Relaxed point defects in Er4Rh3Pt9 (Pm-3m)

Each is one defect in a periodic cell, named by the atoms that it adds and removes. Nearby atoms may have rearranged, and its site needn't be the most stable one. Unless it was free, the lattice is the bulk crystal's, which may come from another functional.

One interstitial C atom (CEr8Pt18Rh6), relaxed in r2SCAN with the lattice free:
33
Lattice="8.12 0 0 0 8.12 0 8.12 8.12 8.12" pbc="T T T"
Er 2.03 2.028 2.026
Er 6.095 2.028 2.026
Pt 4.062 4.061 2.026
Pt 8.122 4.061 2.022
Er 2.03 6.093 2.026
Er 6.095 6.093 2.026
Pt 4.062 8.121 2.022
Rh 8.122 8.121 2.051
Pt 6.096 4.061 4.059
Pt 10.149 4.061 4.059
Pt 4.062 6.094 4.059
Pt 8.122 6.097 4.059
Pt 6.099 8.121 4.059
Pt 10.146 8.121 4.059
Pt 4.062 10.147 4.059
Pt 8.122 10.144 4.059
Er 6.095 6.093 6.091
Er 10.15 6.093 6.091
Rh 8.122 8.121 6.066
Pt 12.182 8.121 6.095
Er 6.095 10.148 6.091
Er 10.15 10.148 6.091
Pt 8.122 12.181 6.095
Pt 12.182 12.181 6.092
C 8.122 8.121 8.119
Rh 10.175 8.121 8.119
Rh 14.19 8.121 8.119
Pt 12.182 10.144 8.119
Rh 8.122 10.173 8.119
Pt 10.146 12.181 8.119
Pt 14.219 12.181 8.119
Rh 8.122 14.188 8.119
Pt 12.182 14.217 8.119
